Relaxed structures: Fm-3m CeO2(111) on P-3m1 Nd2O2Se(0001)

1 cell of CeO2(111) on 1 of Nd2O2Se(0001), with [1-10] along [11-20]; the film is strained by +4.1% and +4.1% in the plane and −4.1% along its normal. The learned potential PET-MAD placed the film on the substrate, for up to three pairs of terminations. DFT then relaxed up to 6 Å on each side of the interface, with the rest of the substrate held and the rest of the film rigid, and the same atoms of each slab alone.

The strained slab of Fm-3m CeO2(111) alone (6 Ce and 12 O atoms), relaxed in r2SCAN+rVV10:
18
Lattice="3.9906 0 0 -1.9953 3.4559 0 0 0 30.24" pbc="T T F"
O -0.001 2.303 6.983
Ce 1.997 1.153 7.651
O 3.99 0 8.398
O 1.996 1.152 9.861
Ce 0 0 10.622
O 0.001 2.304 11.36
O 0.001 0 12.883
Ce 0 2.305 13.62
O 1.996 1.152 14.357
O 0.001 2.304 15.884
Ce 1.996 1.153 16.621
O 0.001 0 17.358
O 1.997 1.152 18.881
Ce 3.988 0.003 19.612
O 0.003 2.304 20.359
O 0.003 0.001 21.811
Ce 0.002 2.302 22.575
O 2 1.153 23.22
